Relaxed surfaces of Ti3N2C3Nb2 (R-3m)

Miller indices refer to the conventional cell with roughly a = 3.1 Å, c = 37.7 Å. A slab's termination, or an adsorbate's site, needn't be the most stable one. Unless it was free, the lattice is the bulk crystal's, which may come from another functional.

A (1 0 -1 10) slab (15 C, 10 N, 10 Nb and 15 Ti atoms), relaxed in r2SCAN:
50
Lattice="3.0834 0 0 0 15.4031 0 0 0 23.6425" pbc="T T F"
C 0 9.193 7.286
C 0 12.439 7.339
C 0 6 7.444
N 0 0.108 7.542
Nb 1.542 7.59 7.514
Nb 1.542 10.789 7.466
N 0 3.006 7.586
Ti 1.542 13.943 7.565
Ti 1.542 1.57 7.718
Ti 1.542 4.542 7.678
C 1.542 10.759 9.544
C 1.542 7.582 9.606
Nb 0 9.173 9.598
Nb 0 12.357 9.605
C 1.542 13.944 9.619
Ti 0 0.021 9.699
N 1.542 1.582 9.701
Ti 0 3.084 9.723
N 1.542 4.566 9.693
Ti 0 6.085 9.674
C 0 0.084 11.833
N 0 3.115 11.838
Ti 1.542 4.602 11.821
N 0 6.088 11.805
Ti 1.542 7.636 11.771
C 0 9.119 11.81
Nb 1.542 10.717 11.779
C 0 12.303 11.821
Ti 1.542 1.567 11.872
Nb 1.542 13.89 11.863
N 1.542 4.637 13.95
Ti 0 6.119 13.919
N 1.542 7.621 13.942
Ti 0 9.183 13.943
Nb 0 0.03 14.044
C 1.542 1.621 14.036
Ti 0 3.118 13.969
C 1.542 10.662 14.023
Nb 0 12.249 14.037
C 1.542 13.847 14.099
Ti 1.542 7.634 15.924
Ti 1.542 4.661 15.965
Nb 1.542 1.613 16.129
N 0 6.198 16.057
N 0 9.095 16.101
Ti 1.542 10.664 16.078
C 0 3.203 16.198
Nb 1.542 13.817 16.176
C 0 12.167 16.303
C 0 0.01 16.356

A (10-17) slab (30 C, 20 N, 20 Nb and 30 Ti atoms), relaxed in r2SCAN:
100
Lattice="6.1668 0 0 -1.5417 14.0303 0 0 0 26.7427" pbc="T T F"
Ti 0.001 0.382 7.663
N 1.419 1.577 7.792
N 4.749 1.575 7.792
Ti 3.083 2.931 8.102
C 1.552 4.462 8.109
C 4.613 4.458 8.117
Ti -0.001 3.091 8.151
Nb 0.001 6.026 8.432
Nb 3.082 5.985 8.43
C 1.539 7.598 8.432
C 4.626 7.598 8.426
Nb -0.003 9.131 8.859
Nb 3.084 9.12 8.859
C 4.627 10.761 8.95
C 1.541 10.762 8.965
Ti 0.029 12.173 9.395
Ti 3.053 12.174 9.396
N 4.624 13.766 9.527
N 1.543 13.726 9.651
Ti 1.616 1.125 9.838
Ti 4.554 1.129 9.84
N -0.002 2.692 10.11
N 3.085 2.656 10.075
Ti 1.553 4.177 10.346
Ti 4.61 4.183 10.33
C 0 5.658 10.495
C 3.082 5.655 10.495
Nb 1.548 7.22 10.715
Nb 4.621 7.219 10.746
C -0.003 8.792 10.903
C 3.086 8.794 10.906
Nb 1.541 10.344 11.227
Nb 4.622 10.351 11.214
C -0.002 11.924 11.428
C 3.085 11.926 11.427
Ti 4.627 13.445 11.657
Ti 1.543 13.389 11.754
N 1.542 0.902 11.964
N 4.625 0.904 11.96
Ti 3.087 2.335 12.143
Ti -0.008 2.396 12.194
N 1.537 3.836 12.449
N 4.63 3.827 12.446
Ti 0.005 5.385 12.64
Ti 3.077 5.363 12.628
C 1.541 6.828 12.917
C 4.625 6.827 12.902
Nb 0.01 8.409 13.096
Nb 3.076 8.404 13.097
C 1.542 9.974 13.377
C 4.625 9.985 13.365
Nb -0.01 11.551 13.647
Nb 3.091 11.555 13.646
C 1.541 13.132 13.841
C 4.626 13.131 13.825
Ti 1.537 0.545 14.103
Ti 4.632 0.567 14.115
N 0.004 2.094 14.294
N 3.079 2.102 14.296
Ti 1.549 3.533 14.549
Ti 4.621 3.595 14.6
N 0 5.027 14.779
N 3.083 5.025 14.783
Ti 4.624 6.571 14.989
Ti 1.54 6.515 15.085
C 0.002 8.036 15.315
C 3.082 8.034 15.316
Nb 1.545 9.608 15.529
Nb 4.626 9.616 15.516
C 0.003 11.168 15.839
C 3.081 11.166 15.837
Nb 1.546 12.741 15.997
Nb 4.618 12.74 16.028
C 1.541 0.271 16.248
C 4.626 0.274 16.247
Ti 3.099 1.746 16.412
Ti -0.011 1.753 16.397
N 1.544 3.237 16.632
N 4.624 3.273 16.667
Ti -0.074 4.804 16.905
Ti 3.155 4.8 16.903
N 4.624 6.233 17.092
N 1.542 6.194 17.216
Ti -0.029 7.786 17.348
Ti 3.114 7.786 17.347
C 1.539 9.199 17.793
C 4.626 9.198 17.778
Nb 0.003 10.829 17.884
Nb 3.083 10.839 17.884
C 1.541 12.361 18.316
C 4.627 12.362 18.311
Nb -0.001 13.934 18.31
Nb 3.085 13.974 18.313
C -0.01 1.467 18.634
C 3.095 1.471 18.626
Ti 1.542 2.838 18.592
Ti 4.625 2.998 18.641
N 0.123 4.352 18.95
N 2.96 4.354 18.951
Ti 1.541 5.548 19.08
